Relaxed surfaces of Ba3ScZn2Pt2O3 (P4/nmm)

Miller indices refer to the conventional cell with roughly a = 4.2 Å, c = 25.1 Å. A slab's termination, or an adsorbate's site, needn't be the most stable one. Unless it was free, the lattice is the bulk crystal's, which may come from another functional.

A (001) slab with Ba4Sc2O6 beyond the crystal's formula (10 Ba, 12 O, 4 Pt, 4 Sc and 4 Zn atoms), relaxed in r2SCAN:
34
Lattice="4.2226 0 0 0 4.2226 0 0 0 51.0487" pbc="T T F"
Ba 1.056 1.056 7.974
O 3.167 1.056 9.583
O 1.056 3.167 9.583
Sc 3.167 3.167 9.961
Ba 1.056 1.056 11.784
O 3.167 3.167 11.901
O 1.056 1.056 14.299
Ba 3.167 3.167 14.638
Sc 1.056 1.056 16.301
O 3.167 1.056 16.533
O 1.056 3.167 16.533
Ba 3.167 3.167 18.358
Pt 1.056 1.056 20.023
Zn 3.167 1.056 21.397
Zn 1.056 3.167 21.397
Pt 3.167 3.167 22.952
Ba 1.056 1.056 24.126
Ba 3.167 3.167 26.922
Pt 1.056 1.056 28.097
Zn 3.167 1.056 29.652
Zn 1.056 3.167 29.652
Pt 3.167 3.167 31.025
Ba 1.056 1.056 32.691
O 3.167 1.056 34.516
O 1.056 3.167 34.516
Sc 3.167 3.167 34.748
Ba 1.056 1.056 36.41
O 3.167 3.167 36.749
O 1.056 1.056 39.148
Ba 3.167 3.167 39.264
Sc 1.056 1.056 41.088
O 3.167 1.056 41.466
O 1.056 3.167 41.466
Ba 3.167 3.167 43.075

A (001) slab with Ba5Sc3O9 beyond the crystal's formula (20 Ba, 24 O, 10 Pt, 8 Sc and 10 Zn atoms), relaxed in r2SCAN:
72
Lattice="4.2226 0 0 0 8.4452 0 0 0 57.2792" pbc="T T F"
Zn 1.056 1.057 8.276
Pt 3.167 1.057 9.654
Ba 1.056 3.048 11.058
Ba 1.056 7.511 11.058
O 1.056 5.28 12.613
O 3.167 3.189 12.747
O 3.167 7.37 12.747
O 1.056 1.057 12.811
Sc 3.167 1.057 13.011
Sc 3.167 5.279 13.086
Ba 1.056 3.128 14.813
Ba 1.056 7.43 14.813
O 3.167 1.056 15
O 3.167 5.279 15.019
O 1.056 3.156 17.401
O 1.056 7.399 17.401
Ba 3.167 1.056 17.67
Ba 3.167 5.278 17.674
Sc 1.056 3.164 19.372
Sc 1.056 7.391 19.372
O 1.056 5.278 19.648
O 1.056 1.055 19.659
O 3.167 3.167 19.653
O 3.167 7.389 19.653
Ba 3.167 1.055 21.406
Ba 3.167 5.278 21.405
Pt 1.056 3.167 23.149
Pt 1.056 7.388 23.149
Zn 1.056 1.055 24.499
Zn 3.167 3.167 24.497
Zn 1.056 5.278 24.501
Zn 3.167 7.389 24.497
Pt 3.167 1.056 26.051
Pt 3.167 5.278 26.053
Ba 1.056 3.167 27.223
Ba 1.056 7.39 27.223
Ba 3.167 1.055 30.056
Ba 3.167 5.279 30.056
Pt 1.056 3.167 31.226
Pt 1.056 7.39 31.228
Zn 1.056 1.056 32.782
Zn 3.167 3.167 32.779
Zn 1.056 5.278 32.782
Zn 3.167 7.39 32.78
Pt 3.167 1.057 34.13
Pt 3.167 5.278 34.13
Ba 1.056 3.167 35.874
Ba 1.056 7.39 35.873
O 1.056 1.056 37.626
O 3.167 3.167 37.631
O 1.056 5.278 37.626
O 3.167 7.39 37.621
Sc 3.167 1.054 37.907
Sc 3.167 5.281 37.907
Ba 1.056 3.167 39.605
Ba 1.056 7.389 39.61
O 3.167 1.046 39.878
O 3.167 5.289 39.878
O 1.056 3.166 42.26
O 1.056 7.389 42.279
Ba 3.167 1.015 42.467
Ba 3.167 5.318 42.466
Sc 1.056 3.166 44.193
Sc 1.056 7.388 44.268
O 1.056 1.075 44.532
O 1.056 5.256 44.532
O 3.167 7.388 44.468
O 3.167 3.166 44.666
Ba 3.167 0.934 46.221
Ba 3.167 5.398 46.221
Pt 1.056 7.388 47.625
Zn 3.167 7.388 49.003

A (001) slab (6 Ba, 6 O, 4 Pt, 2 Sc and 4 Zn atoms), relaxed in r2SCAN:
22
Lattice="4.2226 0 0 0 4.2226 0 0 0 37.8372" pbc="T T F"
Ba 3.167 3.167 7.844
Pt 1.056 1.056 9.133
Zn 3.167 1.056 10.628
Zn 1.056 3.167 10.628
Pt 3.167 3.167 11.979
Ba 1.056 1.056 13.742
O 3.167 1.056 15.463
O 1.056 3.167 15.463
Sc 3.167 3.167 15.765
Ba 1.056 1.056 17.486
O 3.167 3.167 17.725
O 1.056 1.056 20.112
Ba 3.167 3.167 20.351
Sc 1.056 1.056 22.072
O 3.167 1.056 22.374
O 1.056 3.167 22.374
Ba 3.167 3.167 24.095
Pt 1.056 1.056 25.859
Zn 3.167 1.056 27.209
Zn 1.056 3.167 27.209
Pt 3.167 3.167 28.704
Ba 1.056 1.056 29.994

A (001) slab with Ba4Pt4Zn4 beyond the crystal's formula (10 Ba, 6 O, 8 Pt, 2 Sc and 8 Zn atoms), relaxed in r2SCAN:
34
Lattice="4.2226 0 0 0 4.2226 0 0 0 55.2203" pbc="T T F"
Ba 3.167 3.167 8.239
Pt 1.056 1.056 9.573
Zn 3.167 1.056 11.036
Zn 1.056 3.167 11.036
Pt 3.167 3.167 12.567
Ba 1.056 1.056 13.784
Ba 3.167 3.167 16.604
Pt 1.056 1.056 17.748
Zn 3.167 1.056 19.314
Zn 1.056 3.167 19.314
Pt 3.167 3.167 20.656
Ba 1.056 1.056 22.433
O 3.167 1.056 24.155
O 1.056 3.167 24.155
Sc 3.167 3.167 24.457
Ba 1.056 1.056 26.178
O 3.167 3.167 26.418
O 1.056 1.056 28.803
Ba 3.167 3.167 29.042
Sc 1.056 1.056 30.763
O 3.167 1.056 31.065
O 1.056 3.167 31.065
Ba 3.167 3.167 32.787
Pt 1.056 1.056 34.565
Zn 3.167 1.056 35.906
Zn 1.056 3.167 35.906
Pt 3.167 3.167 37.472
Ba 1.056 1.056 38.616
Ba 3.167 3.167 41.436
Pt 1.056 1.056 42.654
Zn 3.167 1.056 44.184
Zn 1.056 3.167 44.184
Pt 3.167 3.167 45.647
Ba 1.056 1.056 46.981
